Relaxed structures: Sr2Zr3O8

Hydrostatic pressure was applied to Sr2Zr3O8. The atoms and the lattice relaxed at each pressure.

Sr2Zr3O8 (C2/m), relaxed in PBEsol:
{"group": "C2/m", "cell": {"a": 11.765, "b": 6.546, "c": 5.463, "beta": 110.88}, "sites": [["O", "4i", 0.0971, 0, 0.4083], ["O", "4i", 0.103, 0.5, 0.4518], ["O", "8j", 0.1047, 0.2163, 0.8922], ["Sr", "4i", 0.2201, 0.5, 0.1574], ["Zr", "2a", 0, 0, 0], ["Zr", "4h", 0, 0.2629, 0.5]]}

Sr2Zr3O8 (C2/m), relaxed in r2SCAN+D3(BJ)-ATM:
{"group": "C2/m", "cell": {"a": 11.812, "b": 6.57, "c": 5.483, "beta": 110.97}, "sites": [["O", "4i", 0.097, 0, 0.4083], ["O", "4i", 0.1034, 0.5, 0.4544], ["O", "8j", 0.104, 0.2164, 0.892], ["Sr", "4i", 0.2198, 0.5, 0.1579], ["Zr", "2a", 0, 0, 0], ["Zr", "4h", 0, 0.2631, 0.5]]}

Sr2Zr3O8 (C2/m), at 4 GPa, relaxed in HSE06:
{"group": "C2/m", "cell": {"a": 11.655, "b": 6.51, "c": 5.44, "beta": 111.0}, "sites": [["O", "4i", 0.0977, 0, 0.4085], ["O", "4i", 0.1045, 0.5, 0.4561], ["O", "8j", 0.1044, 0.2168, 0.8925], ["Sr", "4i", 0.2194, 0.5, 0.1578], ["Zr", "2a", 0, 0, 0], ["Zr", "4h", 0, 0.2629, 0.5]]}

Sr2Zr3O8 (C2/m), at 4 GPa, relaxed in PBEsol:
{"group": "C2/m", "cell": {"a": 11.564, "b": 6.494, "c": 5.422, "beta": 111.05}, "sites": [["O", "4i", 0.099, 0, 0.4098], ["O", "4i", 0.1059, 0.5, 0.4565], ["O", "8j", 0.1058, 0.217, 0.8939], ["Sr", "4i", 0.2196, 0.5, 0.1572], ["Zr", "2a", 0, 0, 0], ["Zr", "4h", 0, 0.2628, 0.5]]}

Sr2Zr3O8 (C2/m), at 4 GPa, relaxed in r2SCAN:
{"group": "C2/m", "cell": {"a": 11.656, "b": 6.529, "c": 5.452, "beta": 111.08}, "sites": [["O", "4i", 0.0984, 0, 0.4094], ["O", "4i", 0.1056, 0.5, 0.4578], ["O", "8j", 0.1048, 0.2169, 0.8932], ["Sr", "4i", 0.2195, 0.5, 0.1577], ["Zr", "2a", 0, 0, 0], ["Zr", "4h", 0, 0.263, 0.5]]}

Sr2Zr3O8 (C2/m), at 4 GPa, relaxed in r2SCAN+D3(BJ)-ATM:
{"group": "C2/m", "cell": {"a": 11.614, "b": 6.519, "c": 5.444, "beta": 111.11}, "sites": [["O", "4i", 0.0988, 0, 0.4096], ["O", "4i", 0.1062, 0.5, 0.4588], ["O", "8j", 0.1051, 0.2171, 0.8935], ["Sr", "4i", 0.2194, 0.5, 0.1576], ["Zr", "2a", 0, 0, 0], ["Zr", "4h", 0, 0.263, 0.5]]}

Sr2Zr3O8 (C2/m), at 8 GPa, relaxed in HSE06:
{"group": "C2/m", "cell": {"a": 11.477, "b": 6.465, "c": 5.405, "beta": 111.13}, "sites": [["O", "4i", 0.0993, 0, 0.4097], ["O", "4i", 0.1071, 0.5, 0.4602], ["O", "8j", 0.1053, 0.2174, 0.8938], ["Sr", "4i", 0.219, 0.5, 0.1575], ["Zr", "2a", 0, 0, 0], ["Zr", "4h", 0, 0.2628, 0.5]]}

Sr2Zr3O8 (C2/m), at 8 GPa, relaxed in PBEsol:
{"group": "C2/m", "cell": {"a": 11.382, "b": 6.449, "c": 5.388, "beta": 111.17}, "sites": [["O", "4i", 0.1007, 0, 0.4109], ["O", "4i", 0.1088, 0.5, 0.4616], ["O", "8j", 0.1067, 0.2175, 0.8951], ["Sr", "4i", 0.219, 0.5, 0.1569], ["Zr", "2a", 0, 0, 0], ["Zr", "4h", 0, 0.2626, 0.5]]}

Sr2Zr3O8 (C2/m), at 8 GPa, relaxed in r2SCAN:
{"group": "C2/m", "cell": {"a": 11.476, "b": 6.483, "c": 5.418, "beta": 111.2}, "sites": [["O", "4i", 0.1, 0, 0.4104], ["O", "4i", 0.1083, 0.5, 0.4626], ["O", "8j", 0.1058, 0.2175, 0.8945], ["Sr", "4i", 0.2189, 0.5, 0.1574], ["Zr", "2a", 0, 0, 0], ["Zr", "4h", 0, 0.2629, 0.5]]}

Sr2Zr3O8 (C2/m), at 8 GPa, relaxed in r2SCAN+D3(BJ)-ATM:
{"group": "C2/m", "cell": {"a": 11.435, "b": 6.474, "c": 5.41, "beta": 111.23}, "sites": [["O", "4i", 0.1004, 0, 0.4106], ["O", "4i", 0.1089, 0.5, 0.4637], ["O", "8j", 0.106, 0.2176, 0.8947], ["Sr", "4i", 0.2187, 0.5, 0.1573], ["Zr", "2a", 0, 0, 0], ["Zr", "4h", 0, 0.2629, 0.5]]}

Sr2Zr3O8 (C2/m), at 12 GPa, relaxed in HSE06:
{"group": "C2/m", "cell": {"a": 11.314, "b": 6.425, "c": 5.376, "beta": 111.24}, "sites": [["O", "4i", 0.1008, 0, 0.4106], ["O", "4i", 0.1096, 0.5, 0.4648], ["O", "8j", 0.1062, 0.2179, 0.8948], ["Sr", "4i", 0.2183, 0.5, 0.1572], ["Zr", "2a", 0, 0, 0], ["Zr", "4h", 0, 0.2627, 0.5]]}

Sr2Zr3O8 (C2/m), at 12 GPa, relaxed in PBEsol:
{"group": "C2/m", "cell": {"a": 11.214, "b": 6.408, "c": 5.36, "beta": 111.27}, "sites": [["O", "4i", 0.1022, 0, 0.4116], ["O", "4i", 0.1116, 0.5, 0.4671], ["O", "8j", 0.1076, 0.218, 0.896], ["Sr", "4i", 0.2181, 0.5, 0.1566], ["Zr", "2a", 0, 0, 0], ["Zr", "4h", 0, 0.2625, 0.5]]}

Sr2Zr3O8 (C2/m), at 12 GPa, relaxed in r2SCAN:
{"group": "C2/m", "cell": {"a": 11.31, "b": 6.443, "c": 5.389, "beta": 111.3}, "sites": [["O", "4i", 0.1015, 0, 0.4111], ["O", "4i", 0.111, 0.5, 0.4677], ["O", "8j", 0.1066, 0.218, 0.8954], ["Sr", "4i", 0.2182, 0.5, 0.1572], ["Zr", "2a", 0, 0, 0], ["Zr", "4h", 0, 0.2627, 0.5]]}

Sr2Zr3O8 (C2/m), at 12 GPa, relaxed in r2SCAN+D3(BJ)-ATM:
{"group": "C2/m", "cell": {"a": 11.27, "b": 6.434, "c": 5.383, "beta": 111.32}, "sites": [["O", "4i", 0.1018, 0, 0.4113], ["O", "4i", 0.1116, 0.5, 0.4689], ["O", "8j", 0.1068, 0.2181, 0.8956], ["Sr", "4i", 0.218, 0.5, 0.1571], ["Zr", "2a", 0, 0, 0], ["Zr", "4h", 0, 0.2627, 0.5]]}
